Relaxed structures: YPdGa2Al4

One point defect at a time was put into YPdGa2Al4: Al-on-Y antisite; Pd vacancy. The perfect cell has 32 atoms. Its lattice was held, and the atoms relaxed.

A neutral Al-on-Y antisite in YPdGa2Al4 (P4/mmm), 32-atom cell, relaxed in r2SCAN (VASP):
{"group": "I4/mmm", "cell": {"a": 8.349, "c": 16.589}, "sites": [["Al", "2a", 0, 0, 0], ["Al", "16n", 0, 0.2467, 0.1646], ["Al", "16n", 0, 0.2509, 0.3377], ["Ga", "16m", 0.2471, 0.2471, 0.0719], ["Pd", "4d", 0, 0.5, 0.25], ["Pd", "4e", 0, 0, 0.253], ["Y", "2b", 0, 0, 0.5], ["Y", "4c", 0, 0.5, 0]]}

A neutral Al-on-Y antisite in YPdGa2Al4 (P4/mmm), 32-atom cell, relaxed in PBEsol (GPAW):
{"group": "I4/mmm", "cell": {"a": 8.304, "c": 16.757}, "sites": [["Al", "2a", 0, 0, 0], ["Al", "16n", 0, 0.2471, 0.1652], ["Al", "16n", 0, 0.2509, 0.3378], ["Ga", "16m", 0.2465, 0.2465, 0.0712], ["Pd", "4d", 0, 0.5, 0.25], ["Pd", "4e", 0, 0, 0.2529], ["Y", "2b", 0, 0, 0.5], ["Y", "4c", 0, 0.5, 0]]}

A neutral Pd vacancy in YPdGa2Al4 (P4/mmm), 32-atom cell, relaxed in r2SCAN (VASP):
{"group": "I4/mmm", "cell": {"a": 8.349, "c": 16.589}, "sites": [["Al", "16n", 0, 0.241, 0.0832], ["Al", "16n", 0, 0.25, 0.4137], ["Ga", "16m", 0.2496, 0.2496, 0.1773], ["Pd", "2b", 0, 0, 0.5], ["Pd", "4c", 0, 0.5, 0], ["Y", "4d", 0, 0.5, 0.25], ["Y", "4e", 0, 0, 0.2488]]}

A neutral Pd vacancy in YPdGa2Al4 (P4/mmm), 32-atom cell, relaxed in PBEsol (GPAW):
{"group": "I4/mmm", "cell": {"a": 8.304, "c": 16.757}, "sites": [["Al", "16n", 0, 0.2402, 0.0826], ["Al", "16n", 0, 0.2504, 0.4137], ["Ga", "16m", 0.2488, 0.2488, 0.178], ["Pd", "2b", 0, 0, 0.5], ["Pd", "4c", 0, 0.5, 0], ["Y", "4d", 0, 0.5, 0.25], ["Y", "4e", 0, 0, 0.25]]}
